Orthorhombic FeAg6Cu2 from first principles

This crystal was derived from FePd6Cu2 (Fmmm; itself a constructed crystal) by replacing Pd by Ag.

The geometry is from PBEsol (VASP, 500 eV cutoff) under symmetry constraints. Values from the machine-learned potential MACE-MPA-0 follow a separate relaxation.

Computing times, on virtual CPUs of a shared AMD EPYC server
Method | k-points | One run
PBEsol (VASP) | 9×9×9 | not given
MACE-MPA-0 | n/a | under 1 s on 1 CPU
PBEsol+DMFT (w2dynamics) | 10×10×10 | 14 min on 16 CPUs
One run is the wall time to compute the 9-atom cell from scratch, at fixed geometry with those k-points, plus any analysis of its bands, orbitals and charges, which differs between methods. DMFT's k-points and times are for primitive cells, which can have fewer atoms, and one run covers its bands and all the iterations of its loop.

The density of states is a broadened average over interpolated bands, and can be 20% or more from the value at the Fermi level itself. The spins were started parallel, and another order may lie lower.

The crystal is orthorhombic (Fmmm). Its primitive cell in fractional coordinates:
a, b, c = 3.95, 6.068, 6.286 Å; α, β, γ = 84.13°, 108.31°, 108.99°
Fe 0 0 0
Cu 0.6633 0 0.3267
Cu 0.3367 0 0.6733
Ag 0.6596 0.3192 0
Ag 0.3404 0.6808 0
Ag 0.6749 0.6849 0.665
Ag 0.3251 0.3151 0.335
Ag 0.9901 0.3151 0.665
Ag 0.0099 0.6849 0.335

At 0 K, MACE-MPA-0 finds no imaginary vibration in a supercell of 72 atoms. In PBEsol it is unstable against its elements.

Property | PBEsol | MACE-MPA-0
Formation energy (eV/atom) | 0.190 | 0.178
Spin moment per atom (μB) | 0.32 | n/a
Volume per atom (Å³) | 15.03 | 16.16
Bulk modulus (GPa) | n/a | 95
Density of states within 0.4 eV of E_F (states/eV per atom) | 0.64 | n/a

It has no band gap in PBEsol. Dynamical mean-field theory (PBEsol+DMFT in w2dynamics; U = 6.6 eV and J = 0.82 eV on Fe d) describes the paramagnet at 600 K. Such results depend on U and J. The paramagnet is a bad metal, in which d electrons of Fe scatter too strongly to form quasiparticles, so it has no mass enhancement. It has unscreened d moments of up to 2.7 μB.